Relaxed point defects in GaSnSbO6 (P42nm)

Each is one defect in a periodic cell, named by the atoms that it adds and removes. Nearby atoms may have rearranged, and its site needn't be the most stable one. Unless it was free, the lattice is the bulk crystal's, which may come from another functional.

O in place of one Ga atom (Ga9O61Sb10Sn10, charge -3), loosely relaxed in r2SCAN:
90
Lattice="0 4.6563 9.2848 9.3125 4.6563 0 -4.6563 9.3125 0" pbc="T T T"
O 1.527 1.42 0.024
O 3.301 3.293 0.029
O 1.422 6.06 0.029
O 6.02 6.104 0.045
O -1.334 7.862 0.025
O 3.263 7.894 0.032
O 1.379 10.673 0.036
O 6.115 10.678 0.026
O 3.239 12.465 0.029
O 8.574 6.097 1.055
Sb 2.328 2.316 1.5
O 5.56 3.706 1.519
O 0.932 3.764 1.48
O -0.881 5.593 1.516
O 3.735 5.581 1.494
Sb -2.301 6.978 1.537
Sb 2.339 6.98 1.537
Sb 6.957 7.063 1.521
O 0.936 8.366 1.494
O 5.544 8.417 1.498
O -0.904 10.215 1.51
O 3.728 10.172 1.49
Sb 2.371 11.645 1.518
O -3.617 8.328 1.554
O 7.918 5.021 1.878
O 3.201 3.211 3.062
Sn 0.023 4.64 3.093
Sn 4.667 4.666 3.068
O 1.473 6.098 3.088
O 5.993 6.234 3.086
O -1.375 7.81 3.113
O 3.209 7.858 3.092
O 7.848 7.886 3.098
Sn 0.017 9.298 3.07
Sn 4.655 9.32 3.094
O 1.442 10.744 3.059
O 6.159 10.699 3.103
O -3.224 10.765 3.066
O 3.306 12.319 3.143
Sn 4.768 13.834 3.056
Ga -2.278 6.934 4.645
Ga 7.016 6.95 4.629
Ga -2.338 11.641 4.614
Ga 2.327 11.598 4.622
O 0.936 3.725 4.675
O -0.887 5.56 4.68
O 3.747 5.567 4.677
Ga 2.339 6.981 4.651
O 0.949 8.408 4.687
O 5.58 8.379 4.692
O -0.903 10.243 4.653
O 3.712 10.174 4.705
O 5.623 12.991 4.702
O 0.963 13.06 4.651
O 3.768 14.836 4.661
O 1.431 6.073 6.115
O -1.416 7.948 6.117
O 7.91 7.868 6.11
O -3.197 10.656 6.111
O 1.413 10.721 6.127
O 6.037 10.727 6.124
O -1.344 12.528 6.093
O 3.257 12.536 6.121
O 1.429 15.358 6.14
Sb 0.011 4.644 6.242
O 3.269 7.886 6.159
Sb -0.007 9.325 6.175
Sb 4.676 9.293 6.19
Sb 4.677 13.942 6.166
Sb 0.026 13.954 6.17
O 8.396 10.233 7.603
O -3.722 13.04 7.615
Sn 2.319 6.961 7.733
O 5.556 8.433 7.725
O 0.878 8.453 7.714
O 3.787 10.185 7.72
O -0.839 10.257 7.696
Sn 2.35 11.633 7.713
Sn 7.025 11.62 7.721
Sn -2.337 11.67 7.708
O 5.515 13.041 7.703
O 0.905 13.071 7.708
O -0.856 14.826 7.696
O 3.789 14.808 7.704
Sn 2.369 16.298 7.737
O -1.555 8.127 9.254
Ga -0.02 9.33 9.265
Ga 4.691 9.309 9.282
Ga -0.005 13.965 9.27
Ga 4.682 13.982 9.258

O in place of one Ga atom (Ga9O61Sb10Sn10, charge -2, atomic moments summing to 0.9 μB), loosely relaxed in r2SCAN:
90
Lattice="0 4.6563 9.2848 9.3125 4.6563 0 -4.6563 9.3125 0" pbc="T T T"
O 1.499 1.424 0.034
O 3.296 3.296 0.032
Ga 4.681 4.652 -0.001
O 1.431 6.057 0.035
O -1.34 7.853 0.022
O 3.252 7.912 0.028
O 1.369 10.662 0.016
O 6.11 10.67 0.025
O 6.075 6.093 0.059
O 3.211 12.47 0.064
O 8.63 6.158 1.267
Sb 2.336 2.308 1.501
O 0.916 3.738 1.485
O 5.561 3.712 1.517
O -0.88 5.576 1.509
O 3.764 5.612 1.495
Sb -2.292 6.96 1.536
Sb 2.341 6.992 1.538
Sb 6.883 7.166 1.499
O 0.934 8.37 1.498
O 5.474 8.45 1.498
O -0.896 10.215 1.508
O 3.705 10.191 1.5
Sb 2.312 11.605 1.518
O -3.6 8.313 1.551
O 8.073 4.969 1.654
O 6.114 6.147 3.036
O 3.192 3.212 3.06
Sn 0.042 4.643 3.094
Sn 4.661 4.659 3.066
O 1.485 6.097 3.083
O -1.375 7.794 3.114
O 3.206 7.87 3.097
O 7.821 7.919 3.072
Sn 0.002 9.285 3.077
Sn 4.621 9.356 3.116
O -3.21 10.73 3.065
O 1.438 10.736 3.079
O 6.151 10.696 3.102
O 3.259 12.381 3.118
Sn 4.828 13.756 3.092
Ga -2.257 6.909 4.646
Ga 7.023 6.952 4.621
Ga -2.344 11.636 4.615
Ga 2.319 11.627 4.631
O 0.95 13.06 4.65
O 3.787 14.82 4.605
O 0.925 3.713 4.674
O -0.875 5.551 4.683
O 3.769 5.589 4.666
Ga 2.339 6.982 4.655
O 0.946 8.4 4.689
O 5.559 8.364 4.675
O -0.906 10.241 4.658
O 3.71 10.213 4.721
O 5.632 12.95 4.741
O 1.441 6.065 6.12
O -1.409 7.94 6.116
O 7.903 7.869 6.104
O -3.204 10.65 6.109
O 1.415 10.722 6.13
O 6.054 10.701 6.122
O -1.355 12.536 6.091
O 3.246 12.561 6.126
O 1.439 15.355 6.131
O 3.261 7.898 6.166
Sb -0.004 9.323 6.174
Sb 4.673 9.292 6.191
Sb 4.674 13.95 6.164
Sb 0.019 13.958 6.17
Sb 0.014 4.645 6.253
O 8.397 10.24 7.623
O -3.738 13.019 7.617
Sn 2.313 6.96 7.743
O 5.553 8.44 7.73
O 0.876 8.451 7.718
O -0.848 10.243 7.701
O 3.805 10.205 7.726
Sn 2.344 11.636 7.715
Sn 7.014 11.626 7.696
Sn -2.338 11.666 7.7
O 5.504 13.046 7.714
O 0.895 13.069 7.706
O -0.861 14.831 7.697
O 3.787 14.837 7.695
Sn 2.359 16.315 7.734
O -1.541 8.1 9.262
Ga 0 9.333 9.264
Ga -0.016 13.952 9.264
Ga 4.64 14.02 9.25

O in place of one Sb atom (Ga10O61Sb9Sn10, charge +1, atomic moments summing to 1.6 μB), loosely relaxed in r2SCAN:
90
Lattice="0 4.6563 9.2848 9.3125 4.6563 0 -4.6563 9.3125 0" pbc="T T T"
O 1.403 1.398 0.032
O -1.39 3.239 0.045
O 3.247 3.251 0.028
Ga -0.015 4.66 0.008
O 1.391 6.061 0.031
O 6.065 6.059 0.042
O 3.215 7.925 0.021
Ga 4.722 9.24 0.044
O 3.273 12.533 0.012
Ga 4.663 13.966 0.031
O -1.391 7.931 0.101
O 6.074 10.723 0.077
Sb 2.322 2.315 1.518
O 0.928 3.725 1.495
O 5.592 3.722 1.478
O -0.916 5.589 1.512
O 3.734 5.589 1.487
O 8.388 5.557 1.512
Sb 2.315 6.99 1.533
Sb 7.007 6.976 1.538
O 0.916 8.396 1.5
O 5.579 8.353 1.53
O -0.908 10.249 1.492
O 3.756 10.213 1.484
Sb 2.351 11.628 1.523
Sb -2.348 6.991 1.584
O -3.75 8.401 1.552
O 3.229 3.227 3.037
Sn 0.013 4.637 3.074
Sn 4.679 4.668 3.059
O 1.453 6.095 3.083
O 6.1 6.11 3.07
O -1.442 7.847 3.114
O 3.193 7.861 3.085
O 7.868 7.867 3.078
Sn -0.021 9.307 3.079
Sn 4.654 9.296 3.093
O 1.432 10.746 3.057
O 6.135 10.7 3.101
O -3.191 10.768 3.105
O 3.204 12.479 3.085
Sn 4.606 13.994 3.171
Ga -2.255 11.719 4.548
Ga 2.315 6.986 4.631
Ga 6.992 6.971 4.634
Ga 2.263 11.598 4.598
O 5.753 13.038 4.605
O 0.932 3.689 4.703
O -0.886 5.543 4.688
O 3.718 5.556 4.674
Ga -2.276 6.887 4.65
O 0.904 8.399 4.677
O 5.57 8.37 4.694
O -0.988 10.226 4.697
O 3.728 10.237 4.687
O 0.895 13.034 4.69
O 3.587 14.861 4.652
O 3.288 12.468 6.037
O 1.411 6.056 6.137
O -1.391 7.872 6.136
O 3.24 7.902 6.135
O 7.914 7.911 6.141
O 1.359 10.702 6.134
O 6.063 10.704 6.131
O -1.46 12.511 6.144
Sb 0.018 4.648 6.208
Sb -0.025 9.295 6.188
Sb 4.646 9.31 6.177
Sb -0.024 13.973 6.18
O 1.387 15.376 6.167
O -3.487 10.706 6.319
O 4.795 14.506 6.573
Sn 2.316 6.994 7.717
O 0.862 8.442 7.736
O 5.507 8.453 7.736
O -0.935 10.177 7.721
O 3.773 10.216 7.705
O 8.431 10.178 7.737
Sn 2.306 11.625 7.712
Sn 6.978 11.646 7.712
O 0.865 13.074 7.701
O -0.907 14.819 7.73
O 3.998 14.957 7.68
Sn 2.293 16.354 7.694
Sn -2.29 11.69 7.821
O -3.76 13.095 7.755
O 5.516 13.031 7.858
Ga 4.642 9.329 9.282
Ga 0.016 13.975 9.282
O 1.467 15.34 9.28

O in place of one Sb atom (Ga10O61Sb9Sn10, charge -1, atomic moments summing to 1.7 μB), loosely relaxed in r2SCAN:
90
Lattice="0 4.6563 9.2848 9.3125 4.6563 0 -4.6563 9.3125 0" pbc="T T T"
O 1.399 1.413 0.042
O 3.245 3.254 0.049
Ga 4.66 4.655 0.014
Ga 9.298 4.666 0.003
O 1.417 6.08 0.018
O -1.388 3.222 0.063
O 6.099 6.013 0.074
O 3.258 7.906 0.064
O 6.087 10.678 0.059
O 1.349 10.754 0.071
O 3.207 12.61 0.064
O -3.706 8.36 1.442
Sb 2.32 2.328 1.547
O 0.927 3.74 1.5
O 5.552 3.736 1.525
O -0.894 5.552 1.483
O 3.734 5.584 1.513
Sb -2.288 6.968 1.513
Sb 2.32 6.986 1.534
O 0.928 8.405 1.487
O 5.578 8.355 1.535
O -0.946 10.221 1.507
O 3.726 10.255 1.513
O 8.427 5.562 1.558
Sb 6.998 6.959 1.568
Sb 2.312 11.651 1.553
O -1.366 7.814 3.035
O 6.156 10.709 3.04
O 3.189 3.205 3.095
Sn 0.002 4.657 3.083
Sn 4.638 4.659 3.096
O 1.447 6.111 3.083
O 6.134 6.084 3.136
O 7.879 7.834 3.128
O 3.196 7.872 3.084
Sn 0.016 9.314 3.081
Sn 4.643 9.334 3.07
O -3.231 10.77 3.084
O 1.45 10.775 3.104
O 3.184 12.553 3.088
Sn 4.761 13.861 3.079
O 5.651 12.882 4.51
Ga -2.304 6.983 4.627
Ga 2.323 6.998 4.641
O 0.919 3.759 4.68
O -0.925 5.576 4.681
O 3.723 5.595 4.692
Ga 6.881 7.088 4.667
O 0.928 8.392 4.686
O 5.528 8.419 4.687
O -0.915 10.226 4.67
O 3.725 10.242 4.681
Ga -2.349 11.622 4.65
Ga 2.349 11.68 4.667
O 0.892 13.054 4.687
O 3.765 14.867 4.751
O 4.302 14.346 5.834
O 1.401 6.068 6.146
O -1.373 7.879 6.147
O 3.241 7.926 6.149
O 7.881 7.914 6.135
O -3.255 10.751 6.068
O 3.218 12.588 6.116
O 1.396 15.386 6.132
Sb -0.008 4.657 6.188
Sb -0.01 9.315 6.187
Sb 4.634 9.351 6.202
O 1.398 10.72 6.157
O 6.088 10.681 6.153
O -1.412 12.566 6.156
Sb -0.015 13.967 6.196
Sn 2.322 6.994 7.726
O 0.882 8.437 7.734
O 5.51 8.429 7.731
O -0.893 10.177 7.729
O 8.427 10.195 7.733
Sn -2.411 11.572 7.689
Sn 6.968 11.644 7.72
Sn 2.36 11.712 7.704
O -3.796 13.097 7.735
O 0.875 13.125 7.744
O -0.887 14.869 7.73
Sn 2.307 16.297 7.738
O 3.784 10.219 7.754
O 5.625 13.127 7.866
O 3.754 14.955 7.938
Ga 0.012 9.317 9.269
O -1.408 12.536 9.276
Ga -0.025 13.964 9.281
Ga 4.658 13.957 9.263

O in place of one Sb atom (Ga10O61Sb9Sn10, charge -3), loosely relaxed in r2SCAN:
90
Lattice="0 4.6563 9.2848 9.3125 4.6563 0 -4.6563 9.3125 0" pbc="T T T"
Ga 4.7 4.641 0.011
Ga 9.287 4.685 0.042
O 1.419 6.08 0.012
O 1.393 1.438 0.061
O -1.312 3.188 0.094
O 3.265 3.245 0.063
O 6.127 5.979 0.094
O 3.255 7.895 0.063
O 6.125 10.701 0.073
O 1.334 10.763 0.085
O 3.185 12.67 0.092
O 5.558 3.714 1.541
O 0.969 3.773 1.523
O -0.877 5.562 1.49
O 3.723 5.558 1.503
Sb -2.283 6.99 1.514
Sb 2.331 6.979 1.531
O -3.69 8.392 1.483
O 0.94 8.403 1.49
O 5.608 8.355 1.517
O -0.957 10.206 1.517
O 3.733 10.226 1.515
Sb 2.347 11.633 1.537
Sb 2.326 2.329 1.572
O 8.436 5.55 1.617
Sb 7.017 6.955 1.561
O -1.33 7.791 3.037
Sn 4.679 9.319 3.048
O 6.187 10.687 3.028
O 3.214 3.196 3.117
Sn -0.005 4.666 3.099
Sn 4.646 4.658 3.094
O 1.447 6.127 3.086
O 6.067 6.128 3.096
O 7.899 7.816 3.136
O 3.217 7.859 3.077
Sn 0.012 9.294 3.085
O -3.235 10.802 3.103
O 1.432 10.753 3.076
O 3.206 12.486 3.08
Sn 4.774 13.857 3.198
Ga -2.337 6.996 4.631
Ga 2.337 6.997 4.647
Ga 2.299 11.609 4.593
O 5.724 12.943 4.58
O 0.945 3.819 4.691
O -0.926 5.591 4.69
O 3.723 5.594 4.683
Ga 6.925 7.001 4.664
O 0.971 8.411 4.694
O 5.564 8.392 4.668
O -0.867 10.235 4.672
O 3.732 10.205 4.678
Ga -2.348 11.626 4.692
O 0.932 13.074 4.682
O 3.475 14.679 4.657
O 3.648 14.063 5.95
O 3.271 12.531 5.992
O 7.888 7.914 6.126
O 6.12 10.649 6.149
O -3.226 10.815 6.061
Sb -0.018 4.669 6.211
O 1.405 6.087 6.159
O 5.98 6.142 6.159
O -1.312 7.853 6.154
O 3.272 7.906 6.158
Sb -0.003 9.315 6.196
Sb 4.682 9.32 6.187
O 1.424 10.737 6.157
O -1.341 12.596 6.178
Sb 0.002 13.986 6.197
Sn 2.336 6.989 7.741
O 5.537 8.41 7.738
O 0.928 8.46 7.739
O -0.865 10.174 7.743
O 3.797 10.204 7.728
O 8.41 10.223 7.745
Sn -2.436 11.558 7.664
Sn 2.393 11.703 7.709
Sn 6.929 11.712 7.732
O 0.961 13.162 7.728
O 5.541 13.019 7.848
O -3.785 13.146 7.765
O -0.879 14.859 7.753
Sn 2.378 16.263 7.754
O 3.815 15.017 7.979
Ga 4.71 13.953 9.169
Ga 0.017 9.309 9.284
O -1.381 12.538 9.265
Ga -0.008 13.958 9.284

O in place of one Sb atom (Ga10O61Sb9Sn10, charge -5), loosely relaxed in r2SCAN:
90
Lattice="0 4.6563 9.2848 9.3125 4.6563 0 -4.6563 9.3125 0" pbc="T T T"
O 1.407 1.414 0.045
O 3.263 3.221 0.047
Ga 4.649 13.968 0.05
O -1.318 3.195 0.073
O 6.105 5.986 0.055
O 3.339 7.731 0.12
O 6.032 10.724 0.052
O 1.31 10.798 0.072
O 3.245 12.566 0.063
O -0.888 5.605 1.443
O 5.589 3.714 1.52
O 0.966 3.772 1.499
O 3.69 5.474 1.504
O 8.421 5.543 1.55
Sb 2.309 6.907 1.517
Sb 7.027 6.934 1.53
Sb -2.34 7.009 1.501
O 5.611 8.344 1.502
O -3.728 8.411 1.529
O 0.955 8.381 1.456
O -0.938 10.198 1.496
O 3.734 10.187 1.523
Sb 2.353 11.606 1.546
Sb 2.328 2.318 1.552
O 6.013 6.161 3.029
O -1.332 7.792 2.999
O 7.814 7.946 3.027
O 6.187 10.655 3.01
O 3.228 3.197 3.09
Sn 4.674 4.65 3.087
Sn -0.039 4.673 3.061
O 1.436 6.094 3.08
O 3.209 7.812 3.054
Sn 0.04 9.276 3.062
Sn 4.684 9.268 3.056
O 1.456 10.736 3.088
O -3.205 10.798 3.068
O 3.2 12.479 3.075
Sn 4.662 13.956 3.323
O 5.722 12.929 4.543
O 3.604 14.998 4.531
Ga -2.343 7.004 4.598
Ga 2.349 6.986 4.633
Ga 7.027 6.968 4.623
O -0.853 10.22 4.619
Ga -2.325 11.642 4.645
O 0.904 3.8 4.665
O 3.733 5.589 4.674
O -0.898 5.65 4.653
O 5.559 8.333 4.665
O 0.961 8.365 4.671
O 3.74 10.14 4.652
Ga 2.371 11.637 4.668
O 0.909 13.049 4.667
O -3.083 10.729 5.999
O 3.245 12.454 6.037
O 1.411 6.069 6.137
O -1.312 7.848 6.125
O 3.27 7.889 6.149
O 7.762 8.111 6.089
O 6.123 10.644 6.134
Sb -0.04 4.688 6.184
O 6.01 6.1 6.158
Sb -0.015 9.317 6.174
Sb 4.691 9.305 6.177
O 1.377 10.674 6.169
O -1.364 12.62 6.157
Sb 0.026 13.968 6.19
O 4.103 15.374 7.27
Sn -2.462 11.535 7.634
Sn 2.327 6.98 7.724
O 0.891 8.412 7.726
O 5.535 8.387 7.734
O 3.795 10.136 7.736
O -0.892 10.155 7.742
Sn 6.947 11.708 7.707
Sn 2.469 11.76 7.658
O -3.785 13.148 7.727
O -0.88 14.865 7.735
Sn 2.378 16.272 7.709
O 8.435 10.244 7.75
O 0.877 13.092 7.755
O 5.626 13.074 7.838
O 3.356 14.37 8.128
O -1.442 12.544 9.246
Ga 4.768 13.836 9.236
Ga 0.017 9.321 9.257
Ga 4.688 9.282 9.282
O 1.421 10.716 9.255
Ga -0.021 13.951 9.263

O in place of one Sb atom (Ga10O61Sb9Sn10, charge -2, atomic moments summing to 0.9 μB), loosely relaxed in r2SCAN:
90
Lattice="0 4.6563 9.2848 9.3125 4.6563 0 -4.6563 9.3125 0" pbc="T T T"
Ga 0.014 4.648 0.002
Ga 4.685 4.657 0.019
Ga 9.296 4.684 0.02
O 1.421 6.069 0.039
Ga -0.021 9.301 0.001
O 1.401 1.435 0.055
O -1.336 3.201 0.091
O 3.257 3.262 0.064
O 6.131 5.978 0.094
O 3.24 7.91 0.082
O 6.106 10.686 0.052
O 1.347 10.753 0.066
O 3.208 12.625 0.061
O 5.558 3.714 1.531
O 0.952 3.76 1.523
O -0.882 5.56 1.493
O 3.737 5.583 1.518
Sb -2.292 6.974 1.509
O 5.603 8.335 1.536
O -3.701 8.373 1.464
O 0.923 8.398 1.495
O -0.949 10.218 1.513
O 3.746 10.233 1.485
Sb 2.339 11.631 1.528
Sb 2.325 2.332 1.569
O 8.44 5.542 1.596
Sb 7.02 6.946 1.567
Sb 2.323 6.986 1.553
O -1.36 7.807 3.036
Sn 4.668 9.33 3.048
O 6.184 10.682 3.029
O 3.2 3.205 3.115
Sn -0.002 4.661 3.1
Sn 4.645 4.656 3.096
O 1.45 6.124 3.101
O 6.125 6.085 3.126
O 7.906 7.803 3.147
O 3.203 7.881 3.09
Sn 0.003 9.298 3.087
O 1.445 10.744 3.067
O -3.23 10.786 3.1
O 3.195 12.5 3.069
Sn 4.771 13.854 3.151
Ga -2.323 6.995 4.631
Ga 2.294 11.625 4.583
O 5.692 12.915 4.551
O 0.934 3.805 4.695
O -0.922 5.593 4.689
O 3.742 5.61 4.687
Ga 2.339 7.003 4.656
Ga 6.918 7.027 4.672
O 0.965 8.419 4.698
O 5.545 8.396 4.674
O -0.857 10.255 4.676
O 3.74 10.255 4.674
Ga -2.357 11.623 4.693
O 0.91 13.052 4.676
O 3.561 14.639 4.764
O 3.968 13.939 5.921
O 3.182 12.671 6.035
O 7.882 7.915 6.13
O 6.118 10.659 6.144
O -3.221 10.792 6.072
Sb -0.013 4.676 6.208
O 1.411 6.089 6.16
O -1.331 7.878 6.153
O 3.263 7.931 6.158
Sb 0.002 9.327 6.195
Sb 4.667 9.347 6.185
O 1.458 10.764 6.157
O -1.361 12.605 6.17
Sb -0.003 13.977 6.195
O 1.375 15.406 6.151
Sn 2.339 6.998 7.741
O 5.512 8.426 7.733
O 0.926 8.467 7.735
O -0.847 10.192 7.743
O 3.798 10.234 7.733
O 8.41 10.226 7.741
Sn -2.42 11.568 7.659
Sn 2.371 11.697 7.75
Sn 6.927 11.716 7.731
O 0.929 13.14 7.739
O -0.866 14.874 7.746
Sn 2.328 16.3 7.74
O 5.488 12.988 7.832
O -3.794 13.133 7.756
O 3.753 14.955 7.931
Ga 4.726 13.916 9.192
O -1.397 12.536 9.268

O in place of one Sb atom (Ga10O61Sb9Sn10, charge -4, atomic moments summing to 0.9 μB), loosely relaxed in r2SCAN:
90
Lattice="0 4.6563 9.2848 9.3125 4.6563 0 -4.6563 9.3125 0" pbc="T T T"
O 1.417 1.402 0.044
O 3.246 3.234 0.049
O 1.382 10.732 0.042
O 3.242 12.554 0.024
O -1.343 3.2 0.072
O 6.11 5.97 0.057
O 3.258 7.844 0.058
O 6.073 10.683 0.071
Ga 4.662 13.967 0.054
O 0.945 3.747 1.501
O 5.567 3.689 1.502
O 3.718 5.534 1.489
O -0.869 5.614 1.452
Sb 2.315 6.946 1.509
Sb 7.032 6.921 1.533
Sb -2.339 7.001 1.515
O 5.577 8.291 1.52
O -3.743 8.388 1.53
O 0.925 8.372 1.462
O -0.916 10.219 1.486
O 3.754 10.192 1.488
Sb 2.356 11.606 1.538
Sb 2.323 2.314 1.553
O 8.432 5.538 1.555
O 6.054 6.114 3.041
O -1.36 7.807 3.016
O 7.803 7.95 3.026
O 6.199 10.632 3.015
O 3.206 3.215 3.088
Sn 4.662 4.648 3.077
Sn -0.032 4.67 3.065
O 1.457 6.084 3.068
O 3.195 7.841 3.052
Sn 0.025 9.287 3.065
Sn 4.682 9.277 3.057
O 1.468 10.725 3.078
O -3.184 10.772 3.074
O 3.18 12.499 3.068
Sn 4.659 13.959 3.334
Ga 2.34 6.984 4.626
Ga 7.023 6.961 4.607
O -0.875 10.22 4.631
O 3.742 10.169 4.648
Ga -2.346 11.64 4.648
Ga 6.952 11.65 4.605
O 5.661 12.876 4.558
O 3.67 15.047 4.587
O 0.888 3.776 4.679
O -0.905 5.631 4.663
O 3.744 5.598 4.675
O 5.544 8.323 4.667
O 0.934 8.35 4.664
Ga 2.372 11.655 4.668
O 0.889 13.035 4.658
O -3.085 10.696 6.029
O 1.411 6.063 6.134
O -1.34 7.839 6.129
O 3.247 7.902 6.139
O 7.748 8.089 6.125
O 1.366 10.642 6.146
O 6.122 10.621 6.145
O 3.18 12.484 6.08
Sb -0.039 4.686 6.194
Sb -0.031 9.291 6.17
Sb 4.67 9.309 6.168
O -1.381 12.609 6.155
Sb 0.019 13.957 6.183
O 1.387 15.386 6.153
O 4.401 15.565 7.363
Sn 2.395 11.673 7.649
Sn 2.325 6.979 7.721
O 0.878 8.402 7.728
O 5.484 8.383 7.734
O 3.787 10.141 7.736
O -0.88 10.156 7.741
Sn -2.426 11.539 7.661
Sn 6.933 11.692 7.712
O -3.769 13.142 7.727
O 0.877 13.096 7.749
O -0.867 14.875 7.725
Sn 2.312 16.318 7.694
O 8.438 10.238 7.757
O 5.597 13.056 7.837
O 3.56 14.599 7.952
Ga 0.006 9.305 9.265
Ga 4.67 9.289 9.283
O 1.429 10.701 9.268
O -1.443 12.55 9.258
Ga 4.791 13.79 9.267
Ga -0.026 13.943 9.259

O in place of one Sn atom (Ga10O61Sb10Sn9, charge -2), loosely relaxed in r2SCAN:
90
Lattice="0 4.6563 9.2848 9.3125 4.6563 0 -4.6563 9.3125 0" pbc="T T T"
Ga 0.011 4.666 0.024
O 1.417 6.087 0.042
O 6.044 6.059 0.046
O -1.33 7.865 0.007
O 3.258 7.92 0.041
Ga -4.527 9.192 0.034
O 1.403 10.703 0.011
O 6.124 10.656 0.007
O 1.38 1.413 0.062
O -1.374 3.181 0.093
O 3.232 3.231 0.081
O -3.68 8.326 1.403
O 5.579 3.743 1.478
O 0.932 3.774 1.506
O 8.248 5.38 1.526
O -0.919 5.584 1.497
O 3.742 5.594 1.49
Sb -2.343 7.015 1.533
Sb 2.34 6.997 1.545
O 0.961 8.422 1.512
O 5.541 8.403 1.486
O -0.878 10.239 1.494
O 3.74 10.258 1.487
Sb 2.318 11.64 1.478
Sb 2.293 2.291 1.604
Sb 6.907 7.003 1.561
O 3.761 14.1 2.813
O 3.182 12.642 2.973
O 3.249 3.232 3.092
Sn -0.015 4.664 3.089
Sn 4.649 4.657 3.078
O 1.46 6.118 3.087
O 6.041 6.145 3.1
O -1.388 7.831 3.078
O 3.222 7.879 3.088
O 7.838 7.863 3.069
Sn 0.001 9.323 3.088
Sn 4.659 9.352 3.078
O 6.159 10.714 3.078
O -3.202 10.799 3.1
O 1.515 10.804 3.091
Ga 2.338 6.99 4.647
Ga -2.393 11.595 4.6
Ga 6.942 11.698 4.634
O 0.903 3.77 4.704
O -0.919 5.615 4.683
O 3.722 5.584 4.685
Ga 7.017 6.972 4.662
O 0.963 8.408 4.68
O 5.56 8.381 4.67
O -0.876 10.235 4.692
O 3.744 10.262 4.687
Ga 2.339 11.683 4.669
O 5.605 12.956 4.75
O 0.943 13.078 4.682
O 3.704 15.051 4.901
O -3.173 10.698 6.142
O -1.387 12.552 6.122
O 3.232 12.561 6.136
Sb 4.701 13.958 6.064
Sb -0.019 4.696 6.201
O 1.408 6.089 6.159
O 5.98 6.104 6.158
O -1.335 7.873 6.175
O 3.25 7.913 6.157
O 7.828 8.028 6.173
Sb 0.022 9.303 6.193
Sb 4.678 9.301 6.192
O 6.115 10.644 6.178
O 1.413 10.722 6.154
Sb -0.018 13.969 6.187
O 5.51 8.393 7.748
O -0.851 10.169 7.742
O 3.776 10.182 7.731
Sn -2.3 11.624 7.712
Sn 6.992 11.635 7.732
Sn 2.348 11.658 7.724
O -3.753 13.072 7.686
O 0.894 13.105 7.721
O 5.54 13.066 7.713
O -0.906 14.829 7.74
O 3.808 14.832 7.711
Sn 2.358 16.263 7.689
Sn 2.329 6.985 7.759
O 0.907 8.448 7.753
O 8.475 10.201 7.792
Ga 4.681 13.987 9.224
Ga 4.636 9.286 9.276
Ga -0.004 13.95 9.282
O 3.247 17.206 9.283

O in place of one Sn atom (Ga10O61Sb10Sn9, charge -4), loosely relaxed in r2SCAN:
90
Lattice="0 4.6563 9.2848 9.3125 4.6563 0 -4.6563 9.3125 0" pbc="T T T"
O 1.397 1.476 0.04
O -1.434 3.32 0.021
Ga 4.67 4.639 0.004
Ga -0.022 4.685 0.018
O 6.008 6.088 0.009
O 3.286 7.86 0.039
Ga 0.014 9.294 0.007
O 1.415 10.701 0.006
O 6.104 10.691 0.029
O 3.255 3.252 0.098
O 1.42 6.076 0.058
Ga 4.654 13.98 0.162
O -3.502 8.498 1.367
O 3.723 10.094 1.403
O 5.638 3.725 1.481
O 0.923 3.791 1.51
O -0.905 5.627 1.505
O 3.761 5.565 1.522
O 8.345 5.603 1.456
Sb 7.035 6.938 1.54
Sb -2.327 7.059 1.533
O 0.981 8.406 1.512
O 5.601 8.353 1.477
O -0.874 10.241 1.488
Sb 2.386 11.606 1.474
Sb 2.282 2.296 1.612
Sb 2.369 6.975 1.561
O 3.748 12.284 2.648
Sn 4.694 9.336 3.041
O 3.27 3.249 3.085
Sn 4.746 4.627 3.102
Sn -0.027 4.676 3.098
O 1.455 6.123 3.099
O 6.054 6.166 3.102
O -1.353 7.837 3.093
O 3.23 7.873 3.098
O 7.808 7.943 3.081
Sn 0.019 9.337 3.083
O 6.176 10.724 3.064
O -3.181 10.814 3.123
O 1.504 10.777 3.075
O 2.884 13.023 3.582
Ga -2.359 7.046 4.63
Ga 7.025 6.98 4.63
Ga -2.382 11.629 4.614
O 0.912 3.8 4.717
O -0.905 5.643 4.7
O 3.727 5.601 4.682
Ga 2.346 6.991 4.651
O 0.966 8.421 4.69
O 5.565 8.382 4.668
O 3.749 10.227 4.682
O -0.864 10.262 4.693
Ga 2.337 11.646 4.704
O 5.621 12.969 4.73
O 0.814 13.009 4.781
O 3.784 15.15 4.845
Sb 4.668 13.973 6.006
O 5.998 6.093 6.15
O -3.171 10.702 6.147
Sb -0.016 4.713 6.226
O 1.42 6.107 6.17
O -1.338 7.891 6.162
O 3.261 7.908 6.16
O 7.814 8.061 6.166
Sb 0.008 9.321 6.195
Sb 4.686 9.301 6.183
O 1.427 10.704 6.169
O 6.11 10.659 6.167
O 3.249 12.547 6.207
O -1.451 12.601 6.155
Sb -0.05 13.994 6.209
O 5.515 8.386 7.738
O 0.908 8.481 7.748
O -0.851 10.221 7.723
O 3.764 10.154 7.726
Sn 2.339 11.648 7.742
Sn -2.351 11.653 7.724
Sn 6.979 11.662 7.728
O -3.785 13.116 7.734
O 0.89 13.112 7.728
O 5.545 13.092 7.668
O 3.816 14.826 7.689
Sn 2.378 16.263 7.677
O -0.848 5.599 7.77
Sn 2.335 7.025 7.769
O -0.901 14.859 7.763
Ga 4.718 13.932 9.21
O 3.273 17.189 9.241
O -1.278 12.492 9.272
